Relaxed crystal structures

Tl3VF6 (R-3m), relaxed in r2SCAN+U:
{"group": "R-3m", "cell": {"a": 6.021, "c": 18.476}, "sites": [["Tl", "3a", 0, 0, 0], ["Tl", "6c", 0, 0, 0.2198], ["V", "3b", 0, 0, 0.5], ["F", "18h", 0.1563, 0.8437, 0.5578]]}

KCrVF6 (F-43m), relaxed in r2SCAN+U:
{"group": "F-43m", "cell": {"a": 7.97}, "sites": [["V", "4a", 0, 0, 0], ["Cr", "4b", 0.5, 0.5, 0.5], ["K", "4c", 0.25, 0.25, 0.25], ["F", "24f", 0.26, 0, 0]]}

GaCrVF6 (R3), relaxed in r2SCAN+U:
{"group": "R3", "cell": {"a": 5.638, "c": 13.796}, "sites": [["V", "3a", 0, 0, 0], ["Cr", "3a", 0, 0, 0.4999], ["Ga", "3a", 0, 0, 0.2506], ["F", "9b", 0.1567, 0.3475, 0.0864], ["F", "9b", 0.8437, 0.6529, 0.9133]]}

GaVMoF6 (R3m), relaxed in r2SCAN+U:
{"group": "R3m", "cell": {"a": 5.869, "c": 14.216}, "sites": [["V", "3a", 0, 0, 0], ["Mo", "3a", 0, 0, 0.5033], ["Ga", "3a", 0, 0, 0.224], ["F", "9b", 0.1577, 0.3154, 0.0947], ["F", "9b", 0.8339, 0.6678, 0.9169]]}

KVMoF6 (Cm), relaxed in r2SCAN+U:
{"group": "Im", "cell": {"a": 5.84, "b": 5.817, "c": 8.224, "beta": 89.99}, "sites": [["V", "2a", 0, 0, 0], ["Mo", "2a", 0, 0, 0.4999], ["K", "2a", 0.5011, 0, 0.2501], ["F", "2a", 0.0342, 0, 0.2506], ["F", "2a", 0.968, 0, 0.7492], ["F", "4b", 0.2501, 0.2514, 0.9831], ["F", "4b", 0.7485, 0.25, 0.0168]]}

KVMoF6 (F-43m), relaxed in HSE06:
{"group": "F-43m", "cell": {"a": 8.24}, "sites": [["K", "4a", 0, 0, 0], ["V", "4c", 0.25, 0.25, 0.25], ["Mo", "4d", 0.75, 0.75, 0.75], ["F", "24g", 0.5017, 0.25, 0.25]]}

KVWF6 (Cm), relaxed in r2SCAN+U:
{"group": "Im", "cell": {"a": 5.866, "b": 5.818, "c": 8.234, "beta": 89.91}, "sites": [["V", "2a", 0, 0, 0], ["W", "2a", -0.0001, 0, 0.4998], ["K", "2a", 0.5014, 0, 0.2502], ["F", "2a", 0.0406, 0, 0.2499], ["F", "2a", 0.9619, 0, 0.7498], ["F", "4b", 0.2489, 0.2514, 0.9796], ["F", "4b", 0.7494, 0.2498, 0.02]]}

KVMoF6 (Ima2), relaxed in r2SCAN+U:
{"group": "Ima2", "cell": {"a": 7.66, "b": 10.69, "c": 7.886}, "sites": [["V", "4a", 0, 0, 0], ["Mo", "4b", 0.25, 0.2497, 0.2496], ["K", "4b", 0.25, 0.7328, 0.2203], ["F", "4b", 0.25, 0.923, -0.0041], ["F", "4b", 0.25, 0.3143, -0.0002], ["F", "8c", 0.4514, 0.1303, 0.1901], ["F", "8c", 0.4486, 0.1281, 0.8077]]}

KVMoF6 (P42/mmc), relaxed in r2SCAN+U:
{"group": "P4_2/mmc", "cell": {"a": 5.842, "c": 8.271}, "sites": [["K", "2e", 0, 0, 0.25], ["V", "2c", 0, 0.5, 0], ["Mo", "2d", 0, 0.5, 0.5], ["F", "4i", 0, 0.5, 0.2508], ["F", "8q", 0.235, 0.2333, 0]]}

KVMoF6 (P4/nmm), relaxed in r2SCAN+U:
{"group": "P4/nmm", "origin": 2, "cell": {"a": 5.847, "c": 8.256}, "sites": [["K", "2a", 0.75, 0.25, 0], ["V", "2c", 0.25, 0.25, 0.2561], ["Mo", "2c", 0.25, 0.25, 0.7456], ["F", "2c", 0.25, 0.25, 0.5013], ["F", "2c", 0.25, 0.25, 0.9998], ["F", "8j", 0.0008, 0.0008, 0.7672]]}
